Relaxed surfaces of BaNbO3 (Pm-3m)

Miller indices refer to the conventional cell with roughly a = 4.1 Å. A slab's termination, or an adsorbate's site, needn't be the most stable one. Unless it was free, the lattice is the bulk crystal's, which may come from another functional.

A (100) slab (12 Ba, 12 Nb and 36 O atoms), relaxed in HSE06+D4 with the first 28 atoms held:
60
Lattice="8.2005 0 0 0 8.2005 0 0 0 26.0506" pbc="T T F"
Ba 0 0 6.736
Ba 4.1 0 6.736
O 2.05 2.05 6.723
O 6.15 2.05 6.723
Ba 0 4.1 6.736
Ba 4.1 4.1 6.736
O 2.05 6.15 6.723
O 6.15 6.15 6.723
O 2.05 0 8.692
O 6.15 0 8.692
O 0 2.05 8.692
Nb 2.05 2.05 8.686
O 4.1 2.05 8.692
Nb 6.15 2.05 8.686
O 2.05 4.1 8.692
O 6.15 4.1 8.692
O 0 6.15 8.692
Nb 2.05 6.15 8.686
O 4.1 6.15 8.692
Nb 6.15 6.15 8.686
Ba 0 0 10.75
Ba 4.1 0 10.75
O 2.05 2.05 10.75
O 6.15 2.05 10.75
Ba 0 4.1 10.75
Ba 4.1 4.1 10.75
O 2.05 6.15 10.75
O 6.15 6.15 10.75
O 2.05 0 12.774
O 6.15 0 12.774
O 0 2.05 12.774
Nb 2.05 2.05 12.786
O 4.1 2.05 12.774
Nb 6.15 2.05 12.786
O 2.05 4.1 12.774
O 6.15 4.1 12.774
O 0 6.15 12.774
Nb 2.05 6.15 12.786
O 4.1 6.15 12.774
Nb 6.15 6.15 12.786
Ba 0 0 14.849
Ba 4.1 0 14.849
O 2.05 2.05 14.806
O 6.15 2.05 14.806
Ba 0 4.1 14.849
Ba 4.1 4.1 14.849
O 2.05 6.15 14.806
O 6.15 6.15 14.806
Nb 2.05 2.05 16.711
Nb 6.15 2.05 16.711
Nb 2.05 6.15 16.711
Nb 6.15 6.15 16.711
O 2.05 0 16.789
O 6.15 0 16.789
O 0 2.05 16.789
O 4.1 2.05 16.789
O 2.05 4.1 16.789
O 6.15 4.1 16.789
O 0 6.15 16.789
O 4.1 6.15 16.789

A (100) slab with H added as an adsorbate (12 Ba, 1 H, 12 Nb and 36 O atoms), relaxed in HSE06+D4 with the first 28 atoms held:
61
Lattice="8.2005 0 0 0 8.2005 0 0 0 26.0506" pbc="T T F"
Ba 0 0 6.736
Ba 4.1 0 6.736
O 2.05 2.05 6.723
O 6.15 2.05 6.723
Ba 0 4.1 6.736
Ba 4.1 4.1 6.736
O 2.05 6.15 6.723
O 6.15 6.15 6.723
O 2.05 0 8.692
O 6.15 0 8.692
O 0 2.05 8.692
Nb 2.05 2.05 8.686
O 4.1 2.05 8.692
Nb 6.15 2.05 8.686
O 2.05 4.1 8.692
O 6.15 4.1 8.692
O 0 6.15 8.692
Nb 2.05 6.15 8.686
O 4.1 6.15 8.692
Nb 6.15 6.15 8.686
Ba 0 0 10.75
Ba 4.1 0 10.75
O 2.05 2.05 10.75
O 6.15 2.05 10.75
Ba 0 4.1 10.75
Ba 4.1 4.1 10.75
O 2.05 6.15 10.75
O 6.15 6.15 10.75
O 2.05 0.004 12.764
O 6.15 -0.001 12.767
O 0.004 2.05 12.764
Nb 2.05 2.05 12.799
O 4.096 2.05 12.764
Nb 6.15 2.05 12.779
O 2.05 4.096 12.764
O 6.15 4.101 12.767
O -0.001 6.15 12.767
Nb 2.05 6.15 12.779
O 4.101 6.15 12.767
Nb 6.151 6.15 12.788
O 2.051 2.05 14.768
O 6.149 2.05 14.803
O 2.05 6.15 14.803
O 6.15 6.15 14.798
Ba 0.023 0.022 14.864
Ba 4.078 0.022 14.863
Ba 0.023 4.078 14.864
Ba 4.078 4.078 14.863
Nb 6.154 2.05 16.707
Nb 2.05 6.15 16.707
Nb 6.15 6.15 16.697
O 4.106 2.05 16.789
O 8.189 2.05 16.785
O 2.051 4.109 16.787
O 6.15 4.103 16.764
O 4.104 6.15 16.764
O 8.198 6.15 16.764
O 2.051 8.192 16.787
O 6.15 8.197 16.764
Nb 2.056 2.05 16.905
H 2.043 2.05 18.7
